Relaxed structures: Na3LiCa2N2I2

In Na3LiCa2N2I2, one Ca atom in 6 was replaced by K, Sr or Sb. All runs used one cell of 30 atoms, in which the atoms and the lattice relaxed.

Na3LiCa2N2I2 (Fmmm), relaxed in PBEsol (VASP):
{"group": "Fmmm", "cell": {"a": 8.984, "b": 9.445, "c": 9.897}, "sites": [["Ca", "8e", 0.25, 0.25, 0], ["I", "8c", 0, 0.25, 0.25], ["Li", "4b", 0, 0, 0.5], ["N", "8g", 0.2317, 0, 0.5], ["Na", "4a", 0, 0, 0], ["Na", "8d", 0.25, 0, 0.25]]}

K substituting for Ca in Na3LiCa2N2I2 (Fmmm), 1 in 6, relaxed in PBEsol (VASP):
{"group": "C2/m", "cell": {"a": 9.564, "b": 9.895, "c": 14.273, "beta": 109.18}, "sites": [["Ca", "2a", 0, 0, 0], ["Ca", "4i", 0.1678, 0.5, 0.3324], ["Ca", "4i", 0.1683, 0, 0.3331], ["I", "4f", 0.25, 0.25, 0.5], ["I", "8j", 0.0883, 0.2457, 0.1719], ["K", "2b", 0, 0.5, 0], ["Li", "2d", 0, 0.5, 0.5], ["Li", "4i", 0.1594, 0, 0.8315], ["N", "4i", 0.0754, 0.5, 0.6545], ["N", "4i", 0.0872, 0, 0.6772], ["N", "4i", 0.2214, 0, 0.985], ["Na", "2c", 0, 0, 0.5], ["Na", "4e", 0.25, 0.25, 0], ["Na", "4i", 0.1657, 0.5, 0.8352], ["Na", "8j", 0.0816, 0.2502, 0.666]]}

Sr substituting for Ca in Na3LiCa2N2I2 (Fmmm), 1 in 6, relaxed in PBEsol (VASP):
{"group": "C2/m", "cell": {"a": 9.568, "b": 9.926, "c": 14.285, "beta": 109.55}, "sites": [["Ca", "2a", 0, 0, 0], ["Ca", "4i", 0.167, 0.5, 0.3333], ["Ca", "4i", 0.1678, 0, 0.3353], ["I", "4f", 0.25, 0.25, 0.5], ["I", "8j", 0.0839, 0.2483, 0.1688], ["Li", "2d", 0, 0.5, 0.5], ["Li", "4i", 0.1605, 0, 0.8319], ["N", "4i", 0.0771, 0.5, 0.6543], ["N", "4i", 0.0885, 0, 0.6781], ["N", "4i", 0.2343, 0, 0.9864], ["Na", "2c", 0, 0, 0.5], ["Na", "4e", 0.25, 0.25, 0], ["Na", "4i", 0.1707, 0.5, 0.8325], ["Na", "8j", 0.0828, 0.25, 0.6658], ["Sr", "2b", 0, 0.5, 0]]}

Sb substituting for Ca in Na3LiCa2N2I2 (Fmmm), 1 in 6, spin-polarized, relaxed in PBEsol (VASP):
30
Lattice="0.0026 -5.2877 4.4954 -0.0061 5.2874 4.4952 -13.707 0.0115 -4.4877" pbc="T T T"
I -9.2 -0.031 -2.218
I -13.681 0.186 -2.204
Li -13.621 -2.744 -0.295
Li -9.128 2.676 -0.206
N -11.619 -2.705 -0.06
Na -6.949 0.262 -0.14
Na -11.438 -0.02 0.027
Na -2.249 -0.023 -0.023
N -11.243 2.614 0.005
N -6.731 -2.612 0.055
Na -9.111 -2.655 0.28
Na -13.659 2.567 0.413
Ca -11.65 -2.708 2.238
Sb -2.814 -2.406 2.207
Ca -10.966 2.652 2.244
Ca -6.966 2.78 2.239
Ca -6.556 -2.096 2.257
I -9.089 0.032 2.289
I -4.713 0.561 2.286
Ca -2.168 2.518 2.252
N -2.078 -2.832 4.207
N -7.087 -2.594 4.426
Na -4.633 -2.748 4.5
Na -2.259 -0.078 4.486
Na -11.454 -0.036 4.462
Li -4.705 2.544 4.463
Na -6.884 0.234 4.672
N -2.363 2.424 4.664
I -4.459 -0.508 6.752
I -0.08 -0.361 6.762
